Relaxed surfaces of PNaN2 (I-42d)

Miller indices refer to the conventional cell with roughly a = 5.0 Å, c = 7.0 Å. A slab's termination, or an adsorbate's site, needn't be the most stable one. Unless it was free, the lattice is the bulk crystal's, which may come from another functional.

A (110) slab (12 N, 6 Na and 6 P atoms), relaxed in r2SCAN:
24
Lattice="4.9484 0 0 -0.0213 4.9483 0 0 0 24.4565" pbc="T T F"
N 2.278 4.056 7.322
Na 4.789 4.737 7.323
P 2.537 2.81 8.156
N 3.971 2.07 8.33
N 1.52 2.15 9.217
Na 2.566 0.181 9.546
P 4.906 2.434 9.629
N 4.564 3.974 10.045
N 4.616 1.501 10.94
Na 2.487 2.483 11.385
P 4.912 4.899 11.357
N 1.52 4.591 11.768
N 3.994 4.591 12.689
Na 0.012 2.483 13.072
P 2.438 4.899 13.099
N 2.142 1.501 13.517
N 2.09 3.974 14.411
P 2.431 2.434 14.828
Na 0.091 0.181 14.91
N 3.994 2.15 15.239
N 1.497 2.07 16.127
P 0.063 2.81 16.301
N 4.753 4.056 17.134
Na 2.314 4.737 17.133

A (100) slab (20 N, 10 Na and 10 P atoms), relaxed in r2SCAN:
40
Lattice="4.959 0 0 0 6.983 0 0 0 27.2175" pbc="T T F"
Na 2.671 5.927 6.854
N 0.413 5.779 7.441
N 3.617 0.766 7.987
Na 0.129 3.66 8.474
P 0 6.812 8.507
P 2.586 1.483 8.91
N 1.07 1.135 8.976
N 3.118 2.617 9.879
N 4.45 6.311 10.004
N 1.201 4.327 10.503
Na 0.005 1.668 11.075
P 2.446 3.512 11.136
P 0.005 5.254 11.119
Na 2.467 6.682 11.121
N 3.68 4.404 11.711
N 1.863 2.594 12.362
N 0.641 6.043 12.41
N 3.72 0.841 12.974
P 2.48 1.705 13.609
Na 0 3.508 13.609
Na 2.48 5.186 13.609
P 0 6.947 13.609
N 1.239 0.841 14.243
N 4.318 6.043 14.807
N 3.096 2.594 14.855
N 1.279 4.404 15.506
Na 4.954 1.668 16.142
P 2.513 3.512 16.082
P 4.954 5.254 16.099
Na 2.492 6.682 16.096
N 3.758 4.327 16.714
N 0.509 6.311 17.213
N 1.841 2.617 17.339
N 3.889 1.135 18.242
P 2.373 1.483 18.308
Na 4.83 3.66 18.743
P 0 6.812 18.711
N 1.342 0.766 19.23
N 4.546 5.779 19.777
Na 2.288 5.927 20.363

A (101) slab (12 N, 6 Na and 6 P atoms), relaxed in r2SCAN with the first 8 atoms held:
24
Lattice="4.959 0 0 2.4795 4.2823 0 0 0 25.9426" pbc="T T F"
Na 2.48 4.258 11.453
N 5.584 2.828 11.959
Na 2.48 1.399 12.464
P 4.959 2.822 13.475
N 3.719 3.895 13.471
N 4.335 1.393 13.98
N 6.199 3.172 14.489
P 2.48 4.245 14.486
Na 4.902 3.118 7.472
N 3.036 1.351 7.86
Na 4.929 0.127 8.514
P 2.5 1.421 9.355
N 6.193 2.512 9.426
N 1.839 0.012 9.982
P 4.944 2.855 10.423
N 3.711 1.781 10.464
Na 2.457 1.308 15.342
N 3.103 4.25 16.019
Na 4.915 2.753 16.537
P 2.505 4.155 17.528
N 3.777 0.969 17.608
N 1.831 2.724 17.904
P 2.373 1.287 18.272
N 1.299 0.156 18.501

A (001) slab (12 N, 6 Na and 6 P atoms), relaxed in r2SCAN:
24
Lattice="4.959 0 0 0 4.959 0 0 0 25.2945" pbc="T T F"
Na 3.461 2.767 6.9
N 3.819 0.418 7.055
P 4.565 0.104 8.346
N 4.353 3.608 9.008
N 0.488 1.104 9.254
P 4.894 2.445 10.022
Na 2.345 4.919 10.017
N 3.632 1.871 10.898
N 1.137 3.087 10.913
Na 4.877 0.006 11.804
P 2.393 2.478 11.769
N 1.78 1.24 12.647
N 3.008 3.719 12.647
P 2.393 0.002 13.525
Na 4.877 2.474 13.49
N 3.632 0.608 14.397
N 1.137 4.351 14.382
P 4.894 0.034 15.272
Na 2.345 2.52 15.278
N 0.488 1.376 16.041
N 4.353 3.83 16.287
P 4.565 2.375 16.948
N 3.819 2.061 18.24
Na 3.461 4.671 18.394
